Relaxed structures from a DFT study of CH3CH2CH2CH3 adsorbed on Si/Ti-terminated C54-TiSi2(131) (axes a < b < c)

They can include metastable forms and reference structures, such as a clean host or a free molecule. Learned potentials proposed many of the starting structures, and made any amorphous part.

A slab (C4H10Si48Ti24), relaxed in rev-vdW-DF2 with the first 36 atoms held:
86
Lattice="11.2998 0 0 -0.3276 9.7828 0 0 0 25" pbc="T T F"
Ti 2.534 0.134 6.02
Si -0.004 1.211 6
Si 8.731 2.317 6.04
Ti 6.192 3.394 6.02
Si 3.653 4.472 6
Si 1.088 5.578 6.04
Ti 9.849 6.655 6.02
Si 7.311 7.733 6
Si 4.746 8.839 6.04
Si 6.667 0.95 6.575
Si 4.103 2.057 6.615
Ti 1.564 3.134 6.596
Si 10.325 4.211 6.575
Si 7.76 5.317 6.615
Ti 5.221 6.395 6.596
Si 2.682 7.472 6.575
Si 0.117 8.578 6.615
Ti 8.879 9.656 6.596
Si 4.083 0.167 8.302
Si 1.518 1.274 8.342
Ti 10.279 2.351 8.322
Si 7.74 3.428 8.302
Si 5.175 4.535 8.342
Ti 2.636 5.612 8.322
Si 0.098 6.689 8.302
Si 8.832 7.796 8.342
Ti 6.294 8.873 8.322
Si 8.189 1.013 8.918
Ti 5.651 2.09 8.898
Si 3.112 3.168 8.878
Si 0.547 4.274 8.918
Ti 9.308 5.351 8.898
Si 6.769 6.428 8.878
Si 4.204 7.535 8.918
Ti 1.666 8.612 8.898
Si 10.427 9.69 8.878
Si 0.514 2.388 10.627
Si 4.174 5.651 10.625
Si 7.833 8.908 10.621
Si 5.602 0.257 10.68
Ti 3.047 1.33 10.673
Si 9.258 3.521 10.684
Ti 6.704 4.593 10.679
Si 1.618 6.784 10.685
Ti 10.361 7.851 10.687
Ti 9.732 1.038 11.198
Si 7.225 2.154 11.192
Ti 2.087 4.305 11.193
Si 10.888 5.406 11.178
Ti 5.75 7.559 11.206
Si 3.243 8.675 11.192
Si 0.959 0 11.296
Si 4.618 3.255 11.282
Si 8.268 6.519 11.286
Ti 7.136 0.273 12.877
Si 4.681 1.283 12.885
Si 1.971 2.47 12.948
Ti 10.789 3.546 12.893
Si 8.334 4.536 12.92
Ti 3.152 6.804 12.889
Si 0.704 7.808 12.919
Si 5.636 5.727 12.971
Si 9.285 8.99 12.97
Ti 9.874 6.52 13.442
Ti 2.554 0.014 13.503
Si 11.242 1.053 13.484
Si 8.757 2.091 13.504
Ti 6.204 3.26 13.501
Si 3.598 4.315 13.451
Si 1.115 5.365 13.526
Si 7.284 7.572 13.5
Si 4.776 8.618 13.502
H 2.496 1.144 15.348
H 6.241 2.234 15.452
H 4.962 0.487 15.886
H 3.726 2.89 15.884
H 5.87 3.968 15.961
H 2.457 9.2 15.955
C 2.837 0.497 16.199
C 5.837 2.899 16.256
C 4.249 0.922 16.607
C 4.419 2.452 16.621
H 2.079 0.687 16.973
H 6.564 2.773 17.073
H 4.503 0.485 17.587
H 4.133 2.871 17.599

A slab (C4H10Si48Ti24), relaxed in rev-vdW-DF2 with the first 36 atoms held:
86
Lattice="11.2998 0 0 -0.3276 9.7828 0 0 0 25" pbc="T T F"
Ti 2.534 0.134 6.02
Si -0.004 1.211 6
Si 8.731 2.317 6.04
Ti 6.192 3.394 6.02
Si 3.653 4.472 6
Si 1.088 5.578 6.04
Ti 9.849 6.655 6.02
Si 7.311 7.733 6
Si 4.746 8.839 6.04
Si 6.667 0.95 6.575
Si 4.103 2.057 6.615
Ti 1.564 3.134 6.596
Si 10.325 4.211 6.575
Si 7.76 5.317 6.615
Ti 5.221 6.395 6.596
Si 2.682 7.472 6.575
Si 0.117 8.578 6.615
Ti 8.879 9.656 6.596
Si 4.083 0.167 8.302
Si 1.518 1.274 8.342
Ti 10.279 2.351 8.322
Si 7.74 3.428 8.302
Si 5.175 4.535 8.342
Ti 2.636 5.612 8.322
Si 0.098 6.689 8.302
Si 8.832 7.796 8.342
Ti 6.294 8.873 8.322
Si 8.189 1.013 8.918
Ti 5.651 2.09 8.898
Si 3.112 3.168 8.878
Si 0.547 4.274 8.918
Ti 9.308 5.351 8.898
Si 6.769 6.428 8.878
Si 4.204 7.535 8.918
Ti 1.666 8.612 8.898
Si 10.427 9.69 8.878
Si 0.515 2.391 10.627
Si 4.173 5.653 10.629
Si 7.829 8.912 10.623
Si 5.603 0.261 10.684
Ti 3.045 1.332 10.687
Si 9.26 3.518 10.68
Ti 6.705 4.592 10.679
Si 1.62 6.783 10.681
Ti 10.359 7.851 10.685
Ti 9.735 1.037 11.195
Si 7.228 2.15 11.193
Ti 2.086 4.303 11.196
Si 10.889 5.407 11.177
Ti 5.746 7.566 11.213
Si 3.246 8.672 11.181
Si 0.952 0.001 11.28
Si 4.616 3.262 11.29
Si 8.263 6.524 11.283
Ti 7.136 0.276 12.888
Si 4.687 1.288 12.914
Ti 10.789 3.545 12.889
Si 8.344 4.539 12.892
Ti 3.148 6.814 12.893
Si 0.699 7.807 12.908
Si 1.978 2.476 12.976
Si 5.634 5.728 12.966
Si 9.286 8.996 12.967
Ti 2.556 0.006 13.442
Ti 9.872 6.523 13.439
Si 11.261 1.053 13.486
Si 8.77 2.082 13.498
Ti 6.216 3.27 13.506
Si 3.588 4.327 13.462
Si 1.108 5.37 13.518
Si 7.285 7.569 13.498
Si 4.763 8.636 13.53
H 7.009 3.931 15.353
H 5.423 2.973 15.519
C 6.239 3.517 16.068
H 4.963 5.26 16.067
H 7.339 1.666 16.424
H 7.295 6.072 16.55
C 5.608 4.72 16.778
C 6.941 2.52 16.988
C 6.645 5.684 17.352
H 7.78 2.995 17.515
H 4.947 4.344 17.578
H 6.234 2.141 17.742
H 6.155 6.549 17.822
H 7.282 5.207 18.111

A slab (C4H10Si48Ti24), relaxed in rev-vdW-DF2 with the first 36 atoms held:
86
Lattice="11.2998 0 0 -0.3276 9.7828 0 0 0 25" pbc="T T F"
Ti 2.534 0.134 6.02
Si -0.004 1.211 6
Si 8.731 2.317 6.04
Ti 6.192 3.394 6.02
Si 3.653 4.472 6
Si 1.088 5.578 6.04
Ti 9.849 6.655 6.02
Si 7.311 7.733 6
Si 4.746 8.839 6.04
Si 6.667 0.95 6.575
Si 4.103 2.057 6.615
Ti 1.564 3.134 6.596
Si 10.325 4.211 6.575
Si 7.76 5.317 6.615
Ti 5.221 6.395 6.596
Si 2.682 7.472 6.575
Si 0.117 8.578 6.615
Ti 8.879 9.656 6.596
Si 4.083 0.167 8.302
Si 1.518 1.274 8.342
Ti 10.279 2.351 8.322
Si 7.74 3.428 8.302
Si 5.175 4.535 8.342
Ti 2.636 5.612 8.322
Si 0.098 6.689 8.302
Si 8.832 7.796 8.342
Ti 6.294 8.873 8.322
Si 8.189 1.013 8.918
Ti 5.651 2.09 8.898
Si 3.112 3.168 8.878
Si 0.547 4.274 8.918
Ti 9.308 5.351 8.898
Si 6.769 6.428 8.878
Si 4.204 7.535 8.918
Ti 1.666 8.612 8.898
Si 10.427 9.69 8.878
Si 0.516 2.391 10.626
Si 4.173 5.65 10.623
Si 7.831 8.913 10.627
Si 5.601 0.258 10.683
Ti 3.048 1.33 10.677
Si 9.262 3.521 10.681
Ti 6.702 4.59 10.684
Si 1.618 6.784 10.686
Ti 10.361 7.854 10.688
Ti 9.729 1.043 11.196
Si 7.23 2.146 11.178
Ti 2.09 4.304 11.211
Si 10.89 5.411 11.179
Ti 5.752 7.559 11.192
Si 3.241 8.673 11.196
Si 0.96 0.001 11.292
Si 4.606 3.261 11.286
Si 8.267 6.523 11.278
Ti 7.132 0.284 12.889
Si 4.68 1.28 12.904
Ti 10.791 3.551 12.892
Si 8.341 4.546 12.909
Ti 3.152 6.8 12.89
Si 0.702 7.816 12.921
Si 1.98 2.46 12.952
Si 5.627 5.736 12.966
Si 9.293 8.998 12.976
Ti 6.212 3.263 13.441
Ti 9.87 6.529 13.439
Ti 2.555 0.01 13.518
Si 11.226 1.068 13.465
Si 8.747 2.111 13.518
Si 3.628 4.31 13.499
Si 1.101 5.377 13.513
Si 7.277 7.573 13.484
Si 4.791 8.604 13.49
H 3.465 0.281 15.523
H 1.312 9.774 15.546
H 2.223 2.438 15.922
H 3.308 7.414 16.079
C 2.538 0.28 16.157
H 1.543 7.288 16.211
C 2.318 1.684 16.716
C 2.456 7.567 16.761
H 1.403 1.711 17.326
C 2.388 9.007 17.255
H 3.165 1.973 17.358
H 2.57 6.865 17.6
H 3.3 9.257 17.824
H 1.547 9.12 17.961

A slab (C4H10Si48Ti24), relaxed in rev-vdW-DF2 with the first 36 atoms held:
86
Lattice="11.2998 0 0 -0.3276 9.7828 0 0 0 25" pbc="T T F"
Ti 2.534 0.134 6.02
Si -0.004 1.211 6
Si 8.731 2.317 6.04
Ti 6.192 3.394 6.02
Si 3.653 4.472 6
Si 1.088 5.578 6.04
Ti 9.849 6.655 6.02
Si 7.311 7.733 6
Si 4.746 8.839 6.04
Si 6.667 0.95 6.575
Si 4.103 2.057 6.615
Ti 1.564 3.134 6.596
Si 10.325 4.211 6.575
Si 7.76 5.317 6.615
Ti 5.221 6.395 6.596
Si 2.682 7.472 6.575
Si 0.117 8.578 6.615
Ti 8.879 9.656 6.596
Si 4.083 0.167 8.302
Si 1.518 1.274 8.342
Ti 10.279 2.351 8.322
Si 7.74 3.428 8.302
Si 5.175 4.535 8.342
Ti 2.636 5.612 8.322
Si 0.098 6.689 8.302
Si 8.832 7.796 8.342
Ti 6.294 8.873 8.322
Si 8.189 1.013 8.918
Ti 5.651 2.09 8.898
Si 3.112 3.168 8.878
Si 0.547 4.274 8.918
Ti 9.308 5.351 8.898
Si 6.769 6.428 8.878
Si 4.204 7.535 8.918
Ti 1.666 8.612 8.898
Si 10.427 9.69 8.878
Si 0.515 2.391 10.627
Si 4.173 5.653 10.628
Si 7.829 8.911 10.623
Si 5.603 0.262 10.684
Ti 3.044 1.333 10.687
Si 9.26 3.518 10.68
Ti 6.705 4.592 10.679
Si 1.62 6.783 10.681
Ti 10.359 7.851 10.685
Ti 9.735 1.037 11.196
Si 7.229 2.15 11.192
Ti 2.086 4.303 11.194
Si 10.889 5.407 11.177
Ti 5.746 7.567 11.214
Si 3.246 8.672 11.181
Si 0.952 0.001 11.28
Si 4.617 3.261 11.289
Si 8.263 6.524 11.284
Ti 7.136 0.277 12.889
Si 4.686 1.29 12.915
Ti 10.79 3.546 12.89
Si 8.345 4.538 12.892
Ti 3.148 6.814 12.893
Si 0.699 7.807 12.908
Si 1.979 2.478 12.979
Si 5.635 5.727 12.965
Si 9.286 8.995 12.967
Ti 2.556 0.007 13.441
Ti 9.872 6.523 13.44
Si 11.262 1.052 13.486
Si 8.77 2.083 13.499
Ti 6.218 3.27 13.504
Si 3.588 4.329 13.458
Si 1.11 5.368 13.52
Si 7.285 7.569 13.502
Si 4.761 8.639 13.528
H 6.981 3.896 15.412
H 5.392 2.929 15.452
H 5.245 5.414 16.033
C 6.173 3.462 16.065
H 7.317 1.639 16.425
H 3.472 3.783 16.768
C 5.476 4.63 16.773
C 6.821 2.438 16.994
C 4.19 4.213 17.485
H 6.188 5.075 17.489
H 7.575 2.927 17.63
H 6.07 1.974 17.65
H 3.706 5.082 17.954
H 4.375 3.469 18.273

A slab (C4H10Si48Ti24), relaxed in rev-vdW-DF2 with the first 36 atoms held:
86
Lattice="11.2998 0 0 -0.3276 9.7828 0 0 0 25" pbc="T T F"
Ti 2.534 0.134 6.02
Si -0.004 1.211 6
Si 8.731 2.317 6.04
Ti 6.192 3.394 6.02
Si 3.653 4.472 6
Si 1.088 5.578 6.04
Ti 9.849 6.655 6.02
Si 7.311 7.733 6
Si 4.746 8.839 6.04
Si 6.667 0.95 6.575
Si 4.103 2.057 6.615
Ti 1.564 3.134 6.596
Si 10.325 4.211 6.575
Si 7.76 5.317 6.615
Ti 5.221 6.395 6.596
Si 2.682 7.472 6.575
Si 0.117 8.578 6.615
Ti 8.879 9.656 6.596
Si 4.083 0.167 8.302
Si 1.518 1.274 8.342
Ti 10.279 2.351 8.322
Si 7.74 3.428 8.302
Si 5.175 4.535 8.342
Ti 2.636 5.612 8.322
Si 0.098 6.689 8.302
Si 8.832 7.796 8.342
Ti 6.294 8.873 8.322
Si 8.189 1.013 8.918
Ti 5.651 2.09 8.898
Si 3.112 3.168 8.878
Si 0.547 4.274 8.918
Ti 9.308 5.351 8.898
Si 6.769 6.428 8.878
Si 4.204 7.535 8.918
Ti 1.666 8.612 8.898
Si 10.427 9.69 8.878
Si 0.512 2.387 10.628
Si 4.17 5.655 10.627
Si 7.834 8.906 10.622
Si 5.608 0.246 10.665
Ti 3.047 1.327 10.666
Si 9.256 3.523 10.686
Ti 6.702 4.594 10.681
Si 1.615 6.788 10.691
Ti 10.361 7.853 10.693
Ti 9.731 1.038 11.204
Si 7.226 2.153 11.191
Ti 2.082 4.306 11.189
Si 10.887 5.406 11.177
Ti 5.752 7.555 11.208
Si 3.242 8.672 11.196
Si 0.96 0.002 11.3
Si 4.611 3.262 11.278
Si 8.268 6.516 11.282
Si 4.69 1.271 12.815
Ti 7.136 0.268 12.873
Si 1.973 2.47 12.947
Ti 10.784 3.548 12.895
Si 8.323 4.53 12.924
Ti 3.152 6.805 12.896
Si 0.709 7.821 12.938
Si 5.632 5.724 12.983
Si 9.292 8.993 12.981
Si 3.587 4.314 13.438
Ti 9.873 6.519 13.439
Ti 2.576 0.03 13.51
Si 11.244 1.06 13.491
Si 8.747 2.091 13.511
Ti 6.183 3.244 13.513
Si 1.113 5.368 13.523
Si 7.291 7.566 13.493
Si 4.794 8.599 13.518
H 3.819 0.705 15.254
H 5.796 1.958 15.427
H 5.477 3.754 15.669
H 2.05 0.681 15.768
H 2.972 2.971 16.012
C 3.103 0.814 16.103
C 5.743 2.791 16.165
H 6.747 2.898 16.599
C 3.273 2.196 16.738
H 3.004 9.779 16.804
C 4.694 2.483 17.245
H 2.574 2.276 17.586
H 5.05 1.625 17.842
H 4.655 3.342 17.935
